Relaxed surfaces of NbCr2C2 (Cmcm)

Miller indices refer to the conventional cell with roughly a = 2.9 Å, b = 9.4 Å, c = 7.4 Å. A slab's termination, or an adsorbate's site, needn't be the most stable one. Unless it was free, the lattice is the bulk crystal's, which may come from another functional.

A (001) slab (16 C, 16 Cr and 8 Nb atoms), relaxed in r2SCAN with the first 14 atoms held:
40
Lattice="5.0982 0 0 1.7295 5.636 0 0 0 28.7919" pbc="T T F"
Cr 3.81 0.398 12.462
Cr 4.675 3.216 12.462
C 0.432 1.409 13.115
C 1.297 4.227 13.115
Cr 2.153 2.42 13.768
Cr 3.018 5.238 13.768
C 2.711 0.7 15.023
Nb 4.642 1.656 15.023
C 3.576 3.518 15.023
Nb 5.507 4.474 15.023
Cr 2.153 2.42 16.278
Cr 3.018 5.238 16.278
C 0.432 1.409 16.932
C 1.297 4.227 16.932
Nb 4.576 1.689 7.487
Nb 5.441 4.507 7.487
C 2.863 0.675 7.949
C 3.728 3.493 7.949
Cr 2.112 2.438 8.611
Cr 2.977 5.256 8.611
C 5.486 1.422 9.291
C 6.351 4.239 9.291
Cr 3.785 0.414 9.943
Cr 4.65 3.232 9.943
Nb 1.3 1.164 11.202
Nb 2.165 3.982 11.202
C 3.248 2.117 11.266
C 4.113 4.935 11.266
Cr 3.883 0.376 17.723
Cr 4.747 3.194 17.723
Nb 1.46 1.116 18.792
Nb 2.325 3.934 18.792
C 3.439 2.078 19.177
C 4.304 4.896 19.177
Cr 4.111 0.331 20.234
Cr 4.975 3.149 20.234
C 0.699 1.329 20.874
C 1.564 4.147 20.874
Cr 2.326 2.354 21
Cr 3.191 5.172 21

A (130) slab (24 C, 24 Cr and 12 Nb atoms, net moment 0.6 μB), relaxed in r2SCAN:
60
Lattice="6.566 0 0 0 7.6334 0 0 0 26.9914" pbc="T T F"
C 1.176 5.236 7.529
Nb 5.751 5.749 7.453
C 4.973 0.088 7.851
Cr 3.015 6.962 7.896
C 4.971 3.881 7.964
Cr 2.971 4.435 8.075
Cr 0.416 0.782 8.308
Cr 0.432 3.376 8.393
Nb 4.269 1.979 8.55
C 2.147 2.229 8.499
Nb 0.995 5.823 9.637
C 3.197 5.778 9.621
Cr 4.94 4.59 10.042
Cr 4.953 7.103 9.966
C 0.348 0.118 10.21
C 0.344 3.906 10.298
Cr 2.335 0.743 10.382
Cr 2.364 3.196 10.473
C 4.116 1.828 10.726
Nb 6.208 1.989 10.855
Nb 2.988 5.781 11.765
C 5.135 6 11.795
Cr 0.346 4.588 12.241
Cr 0.328 7.117 12.208
C 2.322 0.053 12.38
C 2.324 3.862 12.434
Cr 4.311 0.594 12.574
Cr 4.297 3.113 12.595
C 6.088 1.704 12.987
Nb 1.657 1.932 13.061
Nb 4.962 5.701 13.93
C 0.532 5.93 14.005
Cr 2.322 4.52 14.396
Cr 2.309 7.039 14.417
C 4.296 3.771 14.558
C 4.297 7.58 14.612
Cr 6.291 0.517 14.783
Cr 6.274 3.045 14.75
C 1.484 1.633 15.196
Nb 3.632 1.853 15.226
Nb 0.411 5.645 16.136
C 2.504 5.805 16.265
Cr 4.256 4.437 16.518
Cr 4.285 6.89 16.61
C 6.275 3.727 16.693
C 6.272 7.516 16.782
Cr 1.68 3.043 16.949
Cr 1.667 0.531 17.025
Nb 5.624 1.81 17.354
C 3.422 1.855 17.37
Nb 2.351 5.655 18.442
C 4.473 5.404 18.492
Cr 6.188 4.258 18.598
Cr 6.203 6.851 18.683
Cr 3.649 3.199 18.916
C 1.648 3.753 19.027
Cr 3.604 0.671 19.095
C 1.647 7.546 19.14
Nb 0.868 1.885 19.538
C 5.443 2.398 19.462

A (131) slab (48 C, 48 Cr and 24 Nb atoms), relaxed in r2SCAN with the first 44 atoms held:
120
Lattice="6.566 0 0 2.6157 15.8817 0 0 0 26.7985" pbc="T T F"
C 0.15 0.766 10.957
C 4.741 8.707 10.957
Cr 0.973 5.858 11.597
Cr 5.563 13.799 11.597
C 2.963 6.434 11.962
C 7.554 14.374 11.962
Cr 4.953 7.009 12.327
Cr 2.978 14.95 12.327
Nb 5.606 4.171 12.928
Nb 3.63 12.112 12.928
Cr 0.362 1.481 13.018
C 4.938 2.162 13.013
Cr 2.948 2.843 13.008
C 1.185 4.16 12.967
Cr 4.953 9.421 13.018
C 2.963 10.103 13.013
Cr 7.538 10.784 13.008
C 5.776 12.101 12.967
C 2.125 0.163 13.06
Nb 4.27 0.152 13.098
Nb 2.295 8.093 13.098
C 6.716 8.104 13.06
Cr 2.948 5.256 13.7
Cr 7.538 13.196 13.7
C 4.938 5.831 14.065
C 2.963 13.772 14.065
Cr 6.928 6.406 14.43
Cr 4.953 14.347 14.43
Nb 1.015 3.568 15.032
Nb 5.606 11.509 15.032
Cr 2.337 0.878 15.122
C 0.347 1.559 15.117
Cr 4.923 2.24 15.112
C 3.16 3.557 15.07
Cr 6.928 8.819 15.122
C 4.938 9.5 15.117
Cr 2.948 10.181 15.112
C 7.751 11.498 15.07
C 2.125 7.501 15.163
Nb 4.27 7.49 15.202
C 6.716 15.442 15.163
Nb 8.861 15.431 15.202
Cr 4.923 4.653 15.803
Cr 2.948 12.593 15.803
Cr 4.149 6.295 7.932
C 5.816 7.49 7.936
Cr 8.739 14.236 7.932
C 3.841 15.431 7.936
Cr 3.062 0.185 8.272
Cr 7.653 8.125 8.272
C 3.591 4.482 8.474
C 8.182 12.423 8.474
C 0.93 3.207 8.712
Nb 1.605 5.178 8.735
C 5.521 11.148 8.712
Nb 6.196 13.119 8.735
Nb 0.242 1.241 8.834
Nb 4.832 9.182 8.834
C 4.692 1.65 8.868
Cr 5.471 3.767 8.897
C 2.716 9.591 8.868
Cr 3.496 11.707 8.897
Cr 2.948 2.686 9.022
Cr 7.539 10.627 9.022
Cr 5.696 6.492 9.73
Cr 3.721 14.433 9.73
C 7.658 6.972 9.888
C 5.682 14.913 9.888
Cr 2.996 7.626 10.262
Cr 7.586 15.567 10.262
C 5.793 4.646 10.809
Nb 3.598 4.805 10.753
C 3.817 12.586 10.809
Nb 8.189 12.746 10.753
Cr 0.966 3.392 10.9
Cr 5.557 11.333 10.9
Nb 2.298 0.72 11.006
Cr 4.964 2.079 10.975
C 2.943 2.762 10.953
Nb 6.889 8.661 11.006
Cr 2.989 10.02 10.975
C 7.533 10.703 10.953
C 6.926 5.213 16.182
C 4.951 13.154 16.182
Cr 2.332 5.849 16.577
Cr 6.923 13.79 16.577
Cr 4.255 0.351 17.205
C 2.305 1.018 17.189
Cr 0.289 1.601 17.155
C 5.115 2.912 17.217
Nb 2.988 3.047 17.181
Cr 2.28 8.292 17.205
C 6.896 8.959 17.189
Cr 4.88 9.542 17.155
C 3.139 10.853 17.217
Nb 7.579 10.988 17.181
Nb 6.266 6.895 17.284
C 4.085 7.173 17.307
Nb 4.291 14.836 17.284
C 8.676 15.114 17.307
Cr 6.924 4 17.923
Cr 4.949 11.941 17.923
C 2.336 4.678 18.387
C 6.927 12.619 18.387
Cr 4.323 5.31 18.686
Cr 2.348 13.251 18.686
Cr 2.157 0.947 19.179
Cr 4.249 7.767 19.173
Cr 6.748 8.888 19.179
Cr 8.84 15.707 19.173
C 0.387 1.91 19.261
Nb 5.032 2.359 19.26
C 4.978 9.851 19.261
Nb 3.057 10.3 19.26
C 4.252 0.431 19.443
Nb 1.544 6.409 19.385
C 2.276 8.372 19.443
Nb 6.135 14.35 19.385
C 6.083 6.853 19.456
C 4.108 14.794 19.456

A (011) slab (32 C, 32 Cr and 16 Nb atoms), relaxed in r2SCAN with the first 32 atoms held:
80
Lattice="5.8954 0 0 2.904 12.381 0 0 0 26.4866" pbc="T T F"
Cr 2.95 6.171 11.424
Cr 5.898 6.171 11.424
C 1.465 1.651 11.71
C 4.412 1.651 11.71
C 1.474 4.706 11.741
C 4.422 4.706 11.741
C 2.926 10.897 11.741
C 5.874 10.897 11.741
C 4.431 7.762 11.772
C 7.378 7.762 11.772
Cr 2.945 3.242 12.058
Cr 5.893 3.242 12.058
Nb 2.945 0.418 12.675
Nb 5.893 0.418 12.675
Cr 4.397 10.238 13.087
Cr 7.345 10.238 13.087
Cr 2.95 7.718 13.4
Cr 5.898 7.718 13.4
Nb 1.498 5.157 13.811
Nb 4.446 5.157 13.811
Cr 1.498 2.334 14.429
Cr 4.446 2.334 14.429
C 2.97 0.869 14.746
C 5.917 0.869 14.746
C 4.422 7.06 14.746
C 7.369 7.06 14.746
C 2.917 10.194 14.715
C 5.864 10.194 14.715
C 2.979 3.925 14.777
C 5.926 3.925 14.777
Cr 4.397 11.786 15.063
Cr 7.345 11.786 15.063
Cr 2.967 2.958 7.424
Cr 5.915 2.958 7.424
Nb 1.506 0.449 7.91
Nb 4.453 0.449 7.91
C 2.917 8.607 8.641
C 5.865 8.607 8.641
Cr 4.389 9.929 8.551
Cr 7.336 9.929 8.551
C 1.477 2.361 8.723
C 4.425 2.361 8.723
C 2.94 11.549 8.727
C 5.888 11.549 8.727
Cr 4.379 7.221 8.944
Cr 7.327 7.221 8.944
C 2.924 5.79 9.241
C 5.872 5.79 9.241
Nb 1.466 4.371 9.648
Nb 4.413 4.371 9.648
Cr 2.942 1.701 10.062
Cr 5.89 1.701 10.062
Cr 4.403 11.553 10.411
Cr 7.351 11.553 10.411
Nb 2.951 8.995 10.824
Nb 5.899 8.995 10.824
Nb 4.396 8.961 15.663
Nb 7.344 8.961 15.663
Cr 2.944 6.403 16.076
Cr 5.892 6.403 16.076
Cr 1.501 3.874 16.425
Cr 4.449 3.874 16.425
Nb 2.978 1.204 16.838
Nb 5.925 1.204 16.838
C 4.423 12.166 17.246
C 7.371 12.166 17.246
Cr 2.968 10.736 17.542
Cr 5.916 10.736 17.542
C 2.966 3.214 17.764
C 5.914 3.214 17.764
C 4.407 6.407 17.76
C 7.355 6.407 17.76
C 4.43 9.349 17.846
C 7.378 9.349 17.846
Cr 2.959 8.027 17.935
Cr 5.906 8.027 17.935
Nb 2.938 5.126 18.577
Nb 5.885 5.126 18.577
Cr 1.476 2.617 19.062
Cr 4.424 2.617 19.062

A (132) slab (24 C, 24 Cr and 12 Nb atoms, net moment 0.3 μB), relaxed in r2SCAN:
60
Lattice="6.566 0 0 2.6157 8.7988 0 0 0 25.2549" pbc="T T F"
Nb 6.754 0.709 7.468
C 4.831 1.169 7.57
C 0.93 2.609 7.681
Cr 4.037 5.943 7.68
Cr 3.043 2.078 7.831
C 3.635 3.998 7.819
C 5.748 6.931 8.038
Cr 5.522 3.209 8.069
Nb 1.618 4.523 8.249
Cr 7.586 7.564 8.416
Nb 4.936 8.398 9.321
C 2.814 8.689 9.391
Cr 5.704 5.583 9.542
Cr 4.963 0.981 9.671
C 2.963 1.612 9.758
C 7.68 6.002 9.779
Cr 0.983 2.201 9.868
C 5.811 3.479 10.057
Nb 3.594 3.661 10.106
Cr 3.021 6.553 10.329
Cr 7.568 4.439 11.145
C 4.793 7.455 11.243
Nb 6.955 7.38 11.305
Cr 3.003 8.769 11.541
C 4.948 0.584 11.699
C 2.988 4.973 11.683
Cr 2.951 1.205 11.802
C 1.155 2.353 11.972
Nb 5.576 2.592 12.019
Cr 4.972 5.515 12.255
Cr 2.929 3.377 13
Nb 2.325 6.3 13.235
C 6.745 6.539 13.283
Cr 4.95 7.687 13.453
C 4.913 3.919 13.572
C 2.952 8.308 13.556
Cr 4.898 0.122 13.714
Nb 0.945 1.512 13.95
C 3.108 1.437 14.012
Cr 6.899 4.453 14.11
Cr 4.88 2.339 14.926
Nb 4.307 5.231 15.149
C 2.089 5.413 15.198
Cr 6.918 6.691 15.387
C 6.787 2.89 15.475
C 4.938 7.28 15.497
Cr 2.937 7.911 15.584
Cr 2.197 3.309 15.713
C 5.087 0.203 15.864
Nb 2.965 0.494 15.934
Cr 6.88 1.328 16.839
Nb 6.283 4.369 17.006
C 2.152 1.961 17.216
Cr 2.378 5.683 17.186
C 4.265 4.894 17.436
Cr 4.858 6.813 17.423
Cr 3.864 2.949 17.575
C 6.971 6.283 17.573
C 3.07 7.723 17.685
Nb 7.713 8.183 17.787

A (023) slab (40 C, 40 Cr and 20 Nb atoms, net moment 2 μB), relaxed in r2SCAN with the first 26 atoms held:
100
Lattice="5.8954 0 0 1.4084 16.4943 0 0 0 26.058" pbc="T T F"
C 1.439 15.173 11.36
C 4.387 15.173 11.36
C 1.474 1.766 11.901
C 4.422 1.766 11.901
C 2.917 4.854 12.442
C 5.864 4.854 12.442
Nb 1.455 12.24 12.892
Nb 4.402 12.24 12.892
C 2.926 7.853 13.029
C 5.874 7.853 13.029
Cr 1.455 9.351 12.984
Cr 4.402 9.351 12.984
Cr 2.907 14.833 12.954
Cr 5.854 14.833 12.954
Cr 2.945 0.873 13.104
Cr 5.893 0.873 13.104
Cr 1.449 6.355 13.074
Cr 4.397 6.355 13.074
Nb 1.449 3.466 13.166
Nb 4.397 3.466 13.166
C 2.935 10.852 13.616
C 5.883 10.852 13.616
C 1.43 13.94 14.157
C 4.378 13.94 14.157
C 1.465 0.534 14.697
C 4.412 0.534 14.697
C 1.683 10.54 7.569
C 1.449 0.152 8.446
C 4.399 0.155 8.443
Nb 2.947 4.41 8.424
Nb 5.887 4.414 8.429
Cr 5.905 9.627 8.522
C 2.874 13.745 8.521
C 5.788 13.758 8.506
Cr 1.364 15.218 8.486
Cr 4.319 15.232 8.473
Cr 2.925 1.469 8.611
Cr 5.877 1.465 8.609
Cr 1.501 7.156 8.594
Cr 4.439 7.244 8.575
Cr 2.748 9.534 8.583
Nb 1.397 12.273 8.628
Nb 4.36 12.329 8.663
C 1.48 3.079 9.137
C 4.427 3.079 9.149
C 2.932 6.074 9.578
C 5.866 6.084 9.58
C 4.359 9.115 9.898
C 1.404 9.045 9.98
Nb 1.497 0.069 10.661
Nb 4.443 0.07 10.659
Cr 2.951 2.683 10.722
Cr 5.898 2.681 10.718
Cr 5.809 10.636 10.747
C 1.432 12.119 10.746
C 4.375 12.16 10.734
Cr 2.901 13.658 10.733
Cr 5.871 13.663 10.732
Cr 1.442 5.17 10.78
Cr 4.393 5.17 10.786
Cr 2.907 10.634 10.762
Nb 2.939 7.758 10.927
Nb 5.851 7.774 10.925
Nb 2.949 7.932 15.133
Nb 5.86 7.949 15.131
Cr 2.929 2.044 15.326
Cr 5.899 2.048 15.325
C 4.424 3.547 15.324
C 1.472 3.587 15.312
Cr 2.99 5.07 15.311
Cr 5.892 5.073 15.296
Cr 1.462 10.536 15.278
Cr 4.406 10.536 15.272
Cr 2.901 13.025 15.34
Cr 5.848 13.023 15.336
Nb 1.407 15.637 15.397
Nb 4.356 15.636 15.399
C 1.5 6.661 16.078
C 4.441 6.592 16.16
C 2.934 9.622 16.478
C 5.867 9.632 16.48
C 1.424 12.627 16.921
C 4.372 12.628 16.909
Nb 1.507 3.434 17.43
Nb 4.44 3.377 17.395
Cr 2.922 14.242 17.448
Cr 5.874 14.238 17.447
C 5.925 1.962 17.537
Cr 2.894 6.079 17.536
Cr 6.051 6.172 17.475
Cr 4.361 8.462 17.483
Cr 1.403 8.55 17.464
Cr 1.54 0.489 17.572
Cr 4.481 0.474 17.585
C 3.011 1.948 17.552
Nb 2.913 11.293 17.629
Nb 5.852 11.296 17.634
C 1.455 15.555 17.612
C 4.4 15.551 17.615
C 1.221 5.166 18.489

A (001) slab (32 C, 32 Cr and 16 Nb atoms), relaxed in r2SCAN:
80
Lattice="5.8954 0 0 2.904 9.7478 0 0 0 30.0469" pbc="T T F"
Nb 2.916 5.905 7.694
Nb 5.864 5.905 7.694
C 4.373 7.259 8.094
C 7.32 7.259 8.094
Cr 2.877 8.649 8.556
Cr 5.824 8.649 8.556
Cr 1.406 3.457 8.975
Cr 4.354 3.457 8.975
C 1.467 0.174 9.092
C 4.415 0.174 9.092
C 2.92 4.869 9.431
C 5.868 4.869 9.431
Cr 2.967 1.271 9.811
Cr 5.915 1.271 9.811
Cr 4.403 6.201 10.151
Cr 7.351 6.201 10.151
C 1.479 2.37 10.978
C 4.427 2.37 10.978
Nb 4.384 8.82 11.095
Nb 7.331 8.82 11.095
Nb 2.931 3.934 11.362
Nb 5.878 3.934 11.362
C 2.935 7.256 11.471
C 5.882 7.256 11.471
Cr 2.949 1.343 12.27
Cr 5.897 1.343 12.27
Cr 4.403 6.199 12.682
Cr 7.351 6.199 12.682
C 1.465 0.025 12.951
C 4.413 0.025 12.951
C 2.923 4.804 13.288
C 5.871 4.804 13.288
Cr 2.888 8.383 13.547
Cr 5.836 8.383 13.547
Cr 1.435 3.488 13.984
Cr 4.382 3.488 13.984
C 4.348 7.326 14.716
C 7.296 7.326 14.716
Nb 1.457 0.901 14.883
Nb 4.405 0.901 14.883
Nb 2.909 5.775 15.164
Nb 5.857 5.775 15.164
C 2.896 2.452 15.331
C 5.844 2.452 15.331
Cr 2.887 8.362 16.063
Cr 5.834 8.362 16.063
Cr 1.436 3.509 16.499
Cr 4.383 3.509 16.499
C 4.375 9.678 16.759
C 7.323 9.678 16.759
C 2.917 4.899 17.096
C 5.865 4.899 17.096
Cr 2.951 1.325 17.365
Cr 5.899 1.325 17.365
Cr 4.401 6.217 17.777
Cr 7.349 6.217 17.777
C 1.483 2.382 18.576
C 4.43 2.382 18.576
Nb 4.383 8.808 18.685
Nb 7.33 8.808 18.685
Nb 2.932 3.946 18.951
Nb 5.879 3.946 18.951
C 2.931 7.244 19.069
C 5.879 7.244 19.069
Cr 2.951 1.327 19.896
Cr 5.899 1.327 19.896
Cr 4.419 6.145 20.236
Cr 7.367 6.145 20.236
C 4.372 9.743 20.616
C 7.32 9.743 20.616
C 2.919 5.048 20.955
C 5.867 5.048 20.955
Cr 2.858 8.331 21.072
Cr 5.806 8.331 21.072
Cr 1.425 3.775 21.491
Cr 4.372 3.775 21.491
C 2.921 2.385 21.953
C 5.868 2.385 21.953
Nb 1.464 1.031 22.353
Nb 4.412 1.031 22.353
